Relaxed point defects in In2TiO5 (Pnma)

Each is one defect in a periodic cell, named by the atoms that it adds and removes. Nearby atoms may have rearranged, and its site needn't be the most stable one. Unless it was free, the lattice is the bulk crystal's, which may come from another functional.

As in place of one O atom (AsIn32O79Ti16, charge -1), loosely relaxed in r2SCAN:
128
Lattice="7.2769 -7.0006 0 7.2769 7.0006 0 0 0 14.9539" pbc="T T T"
O 6.169 -2.651 0.116
O 6.161 0.87 0.079
O 13.431 0.871 0.073
O 6.169 4.392 0.116
O 4.182 -0.884 0.694
O 11.45 -0.876 0.686
O 4.185 2.627 0.693
O 11.447 2.619 0.688
Ti 4.422 -2.63 1.176
Ti 11.698 -2.625 1.178
Ti 4.424 0.873 1.158
Ti 11.703 0.873 1.161
In 8.003 -6.13 1.27
In 8.024 -2.641 1.268
In 7.998 0.87 1.266
In 8.022 4.381 1.27
O 9.987 -2.63 2.237
O 2.718 0.871 2.212
O 9.983 0.87 2.231
O 9.986 4.37 2.237
O 7.723 -4.373 2.621
O 7.72 -0.88 2.631
O 7.718 2.619 2.63
O 7.724 6.115 2.621
O 5.389 -2.638 2.715
O 5.404 0.869 2.692
O 12.686 0.87 2.695
O 5.389 4.379 2.715
In 9.665 -4.386 3.593
In 2.39 -0.875 3.594
In 9.658 -0.882 3.586
In 9.655 2.622 3.585
In 6.03 -4.399 3.885
In 6.011 -0.877 3.881
In 13.309 -0.861 3.887
In 6.01 2.615 3.881
O 1.642 0.869 4.665
O 9.017 -2.626 4.758
O 4.089 -0.884 4.842
O 11.363 -0.878 4.831
O 9.058 0.87 4.783
O 4.088 2.62 4.842
O 11.361 2.619 4.83
O 9.014 4.366 4.758
O 6.349 -2.655 5.221
O 6.365 0.868 5.223
O 6.346 4.392 5.22
O 13.599 0.872 5.266
In 4.388 -2.656 6.203
In 11.664 -2.605 6.201
In 11.623 0.871 6.205
Ti 8.098 -6.131 6.296
Ti 8.018 -2.616 6.288
In 4.457 0.868 6.281
Ti 8.085 0.869 6.324
Ti 8.015 4.356 6.288
O 7.911 -4.369 6.828
O 7.777 -0.869 6.78
O 7.773 2.608 6.78
O 7.889 6.109 6.821
O 2.534 0.859 7.183
O 9.793 -2.511 7.348
O 9.789 4.257 7.348
O 9.79 0.871 7.41
O 4.762 -4.409 7.516
O 4.768 -0.951 7.503
O 12.042 -0.85 7.515
O 4.765 2.688 7.502
O 6.709 -2.646 8.057
O 6.636 0.868 8.133
O 6.707 4.382 8.061
O 6.821 -6.129 8.18
In 10.03 -4.202 8.548
In 2.76 -1.057 8.554
Ti 6.475 -0.907 8.628
Ti 6.471 2.643 8.626
Ti 6.478 6.117 8.649
Ti 6.477 -4.377 8.654
In 10.241 -0.845 8.755
In 10.237 2.586 8.754
O 8.077 -4.213 9.729
O 8.241 -0.839 9.653
O 8.24 2.579 9.653
O 8.079 5.954 9.725
As 3.298 0.874 9.991
O 3.178 -2.711 10.109
O 10.454 -2.55 10.109
O 10.47 0.871 10.123
O 5.446 -4.417 10.165
O 5.695 -1.013 10.241
O 12.725 -0.843 10.163
O 5.695 2.751 10.242
In 8.53 0.87 11.03
In 8.505 -2.567 11.064
In 1.139 0.868 11.13
In 8.504 4.308 11.062
In 4.882 -2.65 11.372
In 12.134 0.87 11.401
In 4.883 4.39 11.37
In 5.074 0.871 11.588
O 9.114 -4.281 12.315
O 1.839 -0.98 12.313
O 9.153 -0.858 12.271
O 9.153 2.598 12.27
O 6.792 -6.131 12.371
O 6.826 -2.645 12.379
O 6.938 0.871 12.439
O 6.827 4.386 12.378
O 4.567 -4.385 12.759
O 4.606 -0.947 12.805
O 11.844 -0.877 12.759
O 4.606 2.689 12.805
In 6.56 -4.368 13.732
In 6.557 6.108 13.734
Ti 2.847 -0.896 13.796
In 6.567 -0.926 13.766
Ti 10.128 -0.881 13.805
Ti 2.848 2.635 13.797
Ti 10.127 2.619 13.805
In 6.568 2.667 13.766
O 3.137 0.87 14.245
O 3.09 -2.642 14.33
O 10.363 -2.618 14.334
O 10.377 0.869 14.306
O 8.404 -4.399 14.919
O 1.127 -0.861 14.919
O 8.403 -0.883 14.919
O 8.403 2.624 14.919

As in place of one O atom (AsIn32O79Ti16, charge +1), loosely relaxed in r2SCAN:
128
Lattice="7.2769 -7.0006 0 7.2769 7.0006 0 0 0 14.9539" pbc="T T T"
O 6.181 -2.6 0.109
O 6.162 0.861 0.075
O 13.448 0.852 0.135
O 6.18 4.386 0.102
O 4.14 -0.874 0.631
O 11.452 -0.877 0.694
O 4.199 2.614 0.697
O 11.511 2.632 0.669
In 8.071 -6.134 1.211
Ti 4.44 -2.627 1.182
Ti 11.71 -2.632 1.175
Ti 4.454 0.881 1.16
Ti 11.722 0.874 1.183
In 8.06 4.384 1.224
In 8.028 -2.639 1.276
In 7.989 0.874 1.289
O 2.736 -2.627 2.232
O 9.998 -2.635 2.233
O 2.738 0.863 2.244
O 9.991 0.888 2.224
O 7.755 -4.411 2.633
O 7.736 -0.884 2.635
O 7.737 2.64 2.621
O 7.763 6.14 2.595
O 5.412 -2.632 2.709
O 5.436 0.858 2.683
O 5.399 4.384 2.706
O 12.654 0.882 2.752
In 9.69 -4.38 3.592
In 2.402 -0.877 3.597
In 9.682 -0.879 3.57
In 9.677 2.623 3.587
In 6.06 -4.389 3.896
In 6.036 -0.88 3.896
In 13.33 -0.866 3.852
In 6.024 2.626 3.861
O 8.993 -2.63 4.738
O 4.103 -0.884 4.848
O 11.387 -0.887 4.822
O 9.049 0.868 4.773
O 4.112 2.654 4.842
O 9.028 4.371 4.752
O 1.862 0.878 4.882
O 11.388 2.613 4.865
O 6.348 -2.645 5.236
O 6.339 0.888 5.227
O 6.388 4.402 5.193
O 6.408 -6.155 5.298
In 4.413 -2.639 6.223
In 11.749 -2.581 6.242
In 11.595 0.846 6.154
In 4.324 0.879 6.227
Ti 8.07 -2.601 6.283
Ti 8.023 0.869 6.284
Ti 8.031 4.348 6.271
Ti 8.096 -6.135 6.377
O 7.779 -4.36 6.839
O 7.765 -0.874 6.783
O 7.822 2.616 6.824
O 7.965 6.098 6.866
O 9.821 -2.5 7.304
O 9.833 4.234 7.335
O 9.768 0.864 7.376
O 4.681 -0.882 7.526
O 12.067 -0.772 7.521
O 4.682 2.62 7.496
O 4.79 -4.491 7.566
O 2.52 0.945 7.562
O 6.49 4.341 7.915
O 6.612 0.886 8.048
O 6.565 -2.595 8.065
O 7.028 -6.15 8.404
Ti 6.457 -4.365 8.491
In 10.15 -4.164 8.586
In 2.765 -1.069 8.586
Ti 6.436 -0.853 8.615
Ti 6.442 2.631 8.587
In 10.229 -0.817 8.694
In 10.121 2.547 8.676
Ti 6.512 6.071 8.677
O 8.269 -3.98 9.536
O 8.211 -0.805 9.635
O 8.055 5.566 9.579
O 8.115 2.549 9.667
O 3.27 -2.879 10.085
O 10.521 -2.533 10.06
O 10.452 0.887 10.095
O 5.404 2.601 10.125
O 5.594 -0.872 10.217
O 12.784 -0.822 10.199
O 5.827 -4.534 10.267
As 2.694 0.161 10.788
In 7.875 -5.526 10.888
In 8.5 0.867 11.045
In 8.57 -2.44 11.053
In 8.563 4.208 11.078
In 4.955 -2.666 11.337
In 4.931 4.392 11.359
In 4.979 0.929 11.486
In 12.047 0.851 11.453
O 2.145 -1.01 12.091
O 9.108 -4.174 12.24
O 6.856 -2.624 12.342
O 9.153 -0.795 12.294
O 9.162 2.542 12.273
O 6.855 0.899 12.383
O 6.87 4.371 12.358
O 6.711 -6.114 12.466
O 4.546 -4.345 12.734
O 4.653 -0.984 12.83
O 11.829 -0.918 12.76
O 4.589 2.718 12.775
In 6.619 -0.891 13.726
Ti 2.812 2.663 13.742
In 6.526 6.111 13.745
In 6.48 -4.35 13.798
In 6.546 2.647 13.761
Ti 10.117 2.605 13.826
Ti 2.994 -0.892 13.856
Ti 10.132 -0.877 13.854
O 3.098 0.9 14.22
O 10.366 -2.626 14.342
O 10.456 0.875 14.308
O 3.038 -2.654 14.351
O 1.155 -0.874 14.808
O 8.389 -4.376 14.884
O 8.427 -0.864 14.927
O 8.403 2.594 14.904

As in place of one O atom (AsIn32O79Ti16, charge +3), loosely relaxed in r2SCAN:
128
Lattice="7.2769 -7.0006 0 7.2769 7.0006 0 0 0 14.9539" pbc="T T T"
O 6.147 0.919 0.033
O 6.149 -2.569 0.066
O 6.187 4.268 0.063
O 6.199 -5.947 0.257
O 4.122 -0.827 0.637
O 4.099 2.614 0.628
O 11.764 -0.857 0.668
O 11.432 2.649 0.712
In 8.119 -6.082 1.201
Ti 4.426 -2.591 1.163
Ti 11.69 -2.626 1.194
Ti 4.494 0.876 1.158
Ti 11.719 0.915 1.241
In 8.054 4.385 1.224
In 8.007 -2.595 1.253
In 7.962 0.884 1.283
O 2.731 -2.606 2.233
O 10.023 -2.569 2.214
O 9.987 0.848 2.209
O 2.761 0.901 2.249
O 7.796 -4.37 2.621
O 7.747 -0.883 2.624
O 7.759 2.642 2.617
O 7.774 6.165 2.599
O 5.431 -2.628 2.691
O 5.485 0.872 2.659
O 5.43 4.359 2.689
O 12.632 0.892 2.816
In 9.707 -4.367 3.592
In 2.412 -0.858 3.573
In 9.694 -0.858 3.584
In 9.686 2.62 3.563
In 13.363 -0.87 3.846
In 6.088 -4.375 3.863
In 6.065 -0.894 3.882
In 6.071 2.623 3.879
O 9.042 -2.605 4.739
O 4.134 -0.912 4.785
O 11.427 -0.857 4.834
O 9.022 0.86 4.759
O 11.396 2.582 4.831
O 4.142 2.67 4.803
O 9.106 4.372 4.774
O 1.987 0.874 4.963
O 6.33 0.861 5.23
O 6.428 4.411 5.201
O 6.485 -6.097 5.302
O 6.385 -2.709 5.269
In 4.349 -2.683 6.105
In 4.28 0.848 6.146
In 11.755 -2.574 6.163
In 11.666 0.863 6.158
Ti 8.087 -2.618 6.265
Ti 8.01 0.847 6.271
Ti 8.101 4.343 6.281
Ti 8.093 -6.118 6.387
O 7.716 -0.909 6.823
O 7.837 2.597 6.777
O 8.076 -4.341 6.928
O 7.91 6.098 6.856
O 9.888 -2.438 7.288
O 9.804 0.836 7.338
O 9.853 4.258 7.35
O 4.799 -1.001 7.391
O 4.75 2.632 7.413
O 4.841 -4.456 7.549
O 12.131 -0.779 7.55
O 2.661 0.806 7.7
O 6.63 4.335 8.01
O 6.662 0.866 8.078
O 7.003 -6.125 8.232
O 6.816 -2.663 8.368
In 10.207 -4.167 8.468
Ti 6.376 -0.878 8.543
Ti 6.549 6.103 8.496
Ti 6.421 -4.418 8.637
In 10.16 2.526 8.622
Ti 6.435 2.608 8.579
In 3.011 -1.088 8.693
In 10.173 -0.805 8.677
O 8.158 2.527 9.627
O 8.313 5.733 9.572
O 8.499 -4.299 9.746
O 8.084 -0.796 9.684
O 3.287 -2.857 10.024
O 10.498 -2.477 10.02
O 5.104 -0.725 9.992
O 10.439 0.863 10.074
O 5.408 2.627 10.098
O 13.039 -0.73 10.22
O 5.673 -4.457 10.264
In 8.496 -2.44 10.998
In 8.449 0.854 11.021
As 2.034 1.595 10.955
In 8.656 4.057 11.028
In 0.347 -0.282 11.31
In 4.915 4.428 11.31
In 4.891 -2.579 11.353
In 4.81 0.942 11.395
In 12.01 0.947 11.455
O 9.197 -4.161 12.224
O 2.049 -1.236 12.179
O 6.874 4.532 12.206
O 6.811 -2.572 12.283
O 9.062 -0.811 12.263
O 6.75 0.916 12.285
O 9.117 2.46 12.323
O 6.539 -6.167 12.641
O 4.51 -4.272 12.741
O 4.581 -0.855 12.728
O 11.73 -0.917 12.675
O 4.578 2.736 12.742
In 6.618 2.658 13.642
In 6.537 -0.834 13.688
In 6.511 -4.303 13.755
Ti 2.83 -0.922 13.79
Ti 10.048 -0.84 13.782
Ti 10.137 2.605 13.878
Ti 2.947 2.693 13.906
In 13.489 -0.826 14.05
O 2.997 0.893 14.105
O 10.507 0.849 14.322
O 3.082 -2.637 14.377
O 10.391 -2.527 14.382
O 8.437 -4.286 14.847
O 1.057 -0.851 14.824
O 8.377 -0.82 14.887
O 8.425 2.597 14.903

As in place of one O atom (AsIn32O79Ti16, atomic moments summing to 0.7 μB), loosely relaxed in r2SCAN:
128
Lattice="7.2769 -7.0006 0 7.2769 7.0006 0 0 0 14.9539" pbc="T T T"
O 6.191 -2.648 0.116
O 6.154 0.864 0.061
O 13.436 0.873 0.067
O 6.194 4.397 0.087
O 4.079 -0.87 0.694
O 11.499 -0.875 0.66
O 4.107 2.619 0.692
O 11.485 2.626 0.683
Ti 4.484 0.873 1.131
Ti 4.433 -2.621 1.159
Ti 11.706 -2.626 1.165
Ti 11.674 0.874 1.173
In 7.961 -6.128 1.306
In 8.033 -2.627 1.278
In 7.981 0.872 1.273
In 8.011 4.37 1.278
O 10 -2.602 2.223
O 2.707 0.875 2.181
O 9.993 0.872 2.233
O 9.981 4.351 2.224
O 7.727 -4.356 2.609
O 7.725 -0.869 2.641
O 7.714 2.616 2.638
O 7.723 6.107 2.61
O 5.383 -2.612 2.705
O 5.414 0.872 2.678
O 12.71 0.869 2.681
O 5.403 4.375 2.693
In 2.412 -0.871 3.549
In 9.684 -4.389 3.562
In 9.663 -0.869 3.594
In 9.648 2.628 3.589
In 6.022 -4.383 3.86
In 6.029 -0.872 3.891
In 13.314 -0.858 3.888
In 6.013 2.623 3.893
O 9.038 -2.622 4.731
O 1.69 0.857 4.675
O 4.098 -0.888 4.817
O 11.376 -0.849 4.834
O 9.045 0.887 4.782
O 4.085 2.622 4.828
O 11.359 2.621 4.826
O 9.032 4.385 4.765
O 6.359 -2.687 5.222
O 6.351 0.874 5.223
O 6.345 4.402 5.22
O 6.342 -6.076 5.255
In 4.361 -2.655 6.173
In 11.661 -2.587 6.186
In 4.425 0.859 6.241
In 11.636 0.894 6.213
Ti 8.094 -6.13 6.273
Ti 8.031 -2.611 6.255
Ti 8.071 0.886 6.325
Ti 8.039 4.373 6.293
O 7.787 -0.866 6.73
O 8.123 -4.366 6.832
O 7.729 2.631 6.77
O 7.79 6.124 6.784
O 2.544 0.753 7.242
O 9.822 -2.449 7.335
O 9.785 0.897 7.404
O 9.774 4.297 7.361
O 4.746 -4.372 7.53
O 4.811 -0.974 7.462
O 12.068 -0.821 7.519
O 4.746 2.686 7.473
O 6.812 -2.682 8.036
O 6.799 -6.073 8.101
O 6.685 0.858 8.148
O 6.769 4.4 8.172
In 9.923 -4.211 8.46
In 2.884 -1.029 8.586
Ti 6.493 -0.94 8.62
Ti 6.417 2.624 8.603
Ti 6.496 6.156 8.599
Ti 6.436 -4.369 8.651
In 10.179 2.596 8.75
In 10.232 -0.818 8.753
O 8.106 -4.309 9.748
O 0.931 -0.835 9.697
O 8.236 -0.841 9.66
O 8.181 2.619 9.689
As 3.62 0.978 9.941
O 3.169 -2.701 10.099
O 10.441 -2.527 10.089
O 10.437 0.889 10.133
O 5.454 -4.429 10.173
O 5.687 -1.187 10.166
O 12.8 -0.834 10.151
O 5.532 2.69 10.171
In 8.446 0.887 11.014
In 8.519 4.389 11.026
In 8.523 -2.577 11.053
In 1.216 0.919 11.092
In 4.886 4.39 11.323
In 4.885 -2.692 11.392
In 12.146 0.855 11.372
In 4.776 0.86 12.075
O 1.94 -0.885 12.248
O 6.823 -6.127 12.344
O 9.197 -4.316 12.278
O 9.074 -0.835 12.302
O 9.082 2.618 12.288
O 6.853 4.457 12.319
O 6.872 -2.72 12.38
O 6.843 0.872 12.424
O 11.814 -0.866 12.725
O 11.819 2.585 12.749
O 4.656 -1.103 12.869
O 4.654 2.847 12.867
In 6.542 -4.398 13.737
In 6.674 -0.966 13.713
In 6.663 2.708 13.701
In 6.522 6.139 13.718
Ti 10.133 -0.858 13.784
Ti 10.12 2.607 13.779
Ti 2.796 -0.911 13.853
Ti 2.815 2.666 13.851
O 3.346 0.873 13.986
O 3.06 -2.662 14.32
O 10.33 -2.589 14.339
O 10.361 0.874 14.339
O 8.43 -4.44 14.904
O 8.418 -0.874 14.948
O 1.14 -0.823 14.886
O 8.409 2.617 14.938

As in place of one O atom (AsIn32O79Ti16, charge +2, atomic moments summing to 0.6 μB), loosely relaxed in r2SCAN:
128
Lattice="7.2769 -7.0006 0 7.2769 7.0006 0 0 0 14.9539" pbc="T T T"
O 8.424 -0.874 0.003
O 6.193 -2.647 0.115
O 6.135 0.844 0.054
O 13.427 0.874 0.091
O 6.192 4.384 0.079
O 11.496 -0.884 0.648
O 4.042 -0.881 0.701
O 4.085 2.616 0.682
O 11.491 2.624 0.669
Ti 4.482 0.866 1.12
Ti 4.427 -2.627 1.163
Ti 11.705 -2.633 1.16
Ti 11.661 0.87 1.172
In 7.956 -6.126 1.307
In 8.022 -2.629 1.288
In 7.954 0.867 1.281
In 8.005 4.355 1.28
O 9.998 -2.606 2.219
O 2.697 0.877 2.187
O 9.982 0.867 2.226
O 9.979 4.339 2.224
O 7.728 -4.364 2.616
O 7.719 -0.874 2.647
O 7.713 2.611 2.645
O 7.732 6.106 2.609
O 5.378 -2.612 2.708
O 5.401 0.871 2.679
O 12.688 0.864 2.692
O 5.396 4.362 2.695
In 2.426 -0.87 3.534
In 9.693 -4.391 3.552
In 9.667 -0.87 3.578
In 9.659 2.615 3.573
In 6.008 -4.387 3.844
In 6.02 -0.869 3.885
In 13.305 -0.87 3.859
In 6.011 2.616 3.889
O 9.04 -2.619 4.728
O 1.764 0.856 4.731
O 9.041 4.377 4.744
O 4.097 -0.896 4.837
O 11.375 -0.845 4.838
O 9.043 0.879 4.786
O 4.086 2.629 4.841
O 11.361 2.605 4.834
O 6.349 -2.701 5.234
O 6.34 0.872 5.232
O 6.355 4.425 5.234
O 6.361 -6.098 5.256
Ti 8.049 -6.126 6.247
In 4.363 -2.669 6.175
Ti 8.023 -2.608 6.227
In 11.649 -2.576 6.169
In 4.395 0.86 6.218
In 11.62 0.885 6.203
Ti 8.053 4.382 6.248
Ti 8.064 0.859 6.31
O 7.745 -0.876 6.734
O 8.124 -4.364 6.821
O 7.693 2.631 6.774
O 7.928 6.122 6.808
O 9.818 -2.43 7.321
O 9.781 4.226 7.332
O 2.568 0.802 7.37
O 9.771 0.888 7.407
O 4.76 -4.399 7.54
O 4.745 -0.967 7.513
O 12.082 -0.825 7.54
O 4.804 2.714 7.46
O 6.805 -6.081 8.062
O 6.818 -2.686 8.11
O 6.711 0.842 8.161
O 6.856 4.443 8.232
In 9.867 -4.227 8.382
Ti 6.535 2.648 8.446
In 2.8 -1.034 8.5
Ti 6.419 -4.385 8.64
Ti 6.467 6.187 8.595
Ti 6.467 -0.938 8.654
In 10.194 -0.828 8.749
In 10.173 2.588 8.755
O 8.179 -4.419 9.741
O 8.196 -0.883 9.691
O 1.046 -0.719 9.703
O 8.143 2.626 9.696
As 4.148 1.406 9.921
O 3.165 -2.644 10.052
O 10.468 -2.55 10.08
O 10.417 0.881 10.13
O 5.458 2.635 10.087
O 5.477 -4.422 10.179
O 5.551 -1.052 10.171
O 12.856 -0.811 10.178
In 8.414 0.875 11.027
In 8.548 4.422 11.039
In 8.562 -2.635 11.063
In 1.153 0.904 11.135
In 4.894 -2.672 11.37
In 12.115 0.873 11.392
In 4.883 4.434 11.366
O 9.271 -4.424 12.226
O 2.012 -0.805 12.217
In 4.697 0.772 12.242
O 6.886 -2.748 12.343
O 9.057 -0.855 12.299
O 9.063 2.626 12.273
O 6.858 4.476 12.288
O 6.771 -6.126 12.383
O 6.814 0.856 12.428
O 11.791 -0.862 12.719
O 11.79 2.615 12.73
O 4.657 -1.185 12.928
O 4.663 2.851 12.856
In 6.708 -0.992 13.696
In 6.671 2.702 13.679
In 6.472 6.141 13.749
In 6.489 -4.395 13.755
Ti 10.103 -0.857 13.793
Ti 10.097 2.601 13.775
Ti 2.767 -0.93 13.896
Ti 2.803 2.659 13.875
O 3.357 0.86 14.027
O 3.003 -2.674 14.337
O 10.322 -2.597 14.308
O 10.375 0.874 14.321
O 8.421 -4.439 14.879
O 1.115 -0.822 14.871
O 8.394 2.594 14.935
